Relaxed structures: Cmcm TiSi2(010) on Cmcm ZrSi(010)

9 cells of TiSi2(010) on 8 of ZrSi(010), with [001] along [101]; the film is strained by +0.6% and −0.6% in the plane and +0.1% along its normal. The learned potential PET-MAD placed the film on the substrate, for up to three pairs of terminations. DFT then relaxed up to 6 Å on each side of the interface, with the rest of the substrate held and the rest of the film rigid, and the same atoms of each slab alone.

The strained slab of Cmcm TiSi2(010) alone (72 Si and 36 Ti atoms), relaxed in r2SCAN+rVV10:
108
Lattice="7.5011 7.5257 0 -7.5011 7.5257 0 0 0 25.6" pbc="T T F"
Si -2.188 2.514 7.066
Si 0.314 2.515 7.085
Si -4.689 5.023 7.065
Si -2.186 5.023 7.085
Si 0.313 5.023 7.066
Si 2.815 5.023 7.085
Si -7.188 7.532 7.066
Si -4.687 7.532 7.084
Si -2.186 7.532 7.066
Si 0.314 7.532 7.085
Si 2.813 7.531 7.066
Si 5.314 7.531 7.085
Si -4.687 10.041 7.066
Si -2.185 10.04 7.085
Si 0.312 10.04 7.066
Si 2.813 10.041 7.085
Si -2.187 12.548 7.066
Si 0.313 12.548 7.085
Ti -0.937 1.261 9.186
Ti -3.437 3.769 9.186
Ti 1.563 3.769 9.186
Ti -5.938 6.278 9.186
Ti -0.937 6.278 9.186
Ti 4.064 6.278 9.186
Ti -3.437 8.787 9.186
Ti 1.563 8.787 9.186
Ti -0.937 11.295 9.186
Si -0.937 3.769 9.641
Si -3.437 6.278 9.64
Si 1.563 6.278 9.64
Si -5.938 8.786 9.64
Si -0.937 8.786 9.641
Si 4.064 8.786 9.641
Si -3.437 11.295 9.64
Si 1.563 11.295 9.64
Si -0.937 13.804 9.64
Si -2.187 2.515 11.289
Si -4.687 5.024 11.289
Si 0.314 5.024 11.289
Si -7.187 7.533 11.289
Si -2.187 7.533 11.289
Si 2.814 7.533 11.289
Si -4.687 10.041 11.289
Si 0.314 10.041 11.289
Si -2.187 12.55 11.289
Ti 0.313 2.515 11.914
Ti -2.187 5.024 11.914
Ti 2.814 5.024 11.914
Ti -4.687 7.533 11.914
Ti 0.313 7.533 11.914
Ti 5.314 7.533 11.914
Ti -2.187 10.041 11.914
Ti 2.814 10.041 11.914
Ti 0.313 12.55 11.914
Si -0.937 1.262 13.897
Si -3.437 3.771 13.897
Si -0.938 3.77 13.899
Si 1.564 3.771 13.897
Si -5.937 6.279 13.897
Si -3.438 6.279 13.899
Si -0.937 6.279 13.897
Si 1.563 6.279 13.899
Si 4.064 6.279 13.897
Si -5.939 8.787 13.899
Si -3.437 8.788 13.897
Si -0.938 8.787 13.899
Si 1.564 8.788 13.897
Si 4.063 8.787 13.899
Si -3.438 11.296 13.899
Si -0.937 11.297 13.897
Si 1.563 11.296 13.899
Si -0.938 13.804 13.899
Ti -2.189 2.514 15.854
Ti -4.69 5.022 15.854
Ti 0.311 5.022 15.854
Ti -7.19 7.531 15.854
Ti -2.189 7.531 15.854
Ti 2.812 7.531 15.854
Ti -4.69 10.039 15.854
Ti 0.311 10.039 15.854
Ti -2.189 12.548 15.854
Si 0.312 2.515 16.527
Si -2.189 5.024 16.527
Si 2.812 5.024 16.527
Si -4.689 7.532 16.527
Si 0.312 7.532 16.527
Si 5.312 7.532 16.527
Si -2.189 10.041 16.527
Si 2.812 10.041 16.527
Si 0.311 12.549 16.527
Si -0.938 1.261 18.262
Si -3.438 3.77 18.262
Si 1.562 3.77 18.262
Si -5.939 6.278 18.262
Si -0.938 6.278 18.262
Si 4.063 6.278 18.262
Si -3.438 8.787 18.262
Si 1.562 8.787 18.262
Si -0.938 11.295 18.262
Ti -0.938 3.769 18.434
Ti -3.438 6.278 18.434
Ti 1.562 6.278 18.434
Ti -5.939 8.786 18.434
Ti -0.938 8.786 18.434
Ti 4.063 8.786 18.434
Ti -3.439 11.295 18.434
Ti 1.562 11.295 18.434
Ti -0.938 13.803 18.434
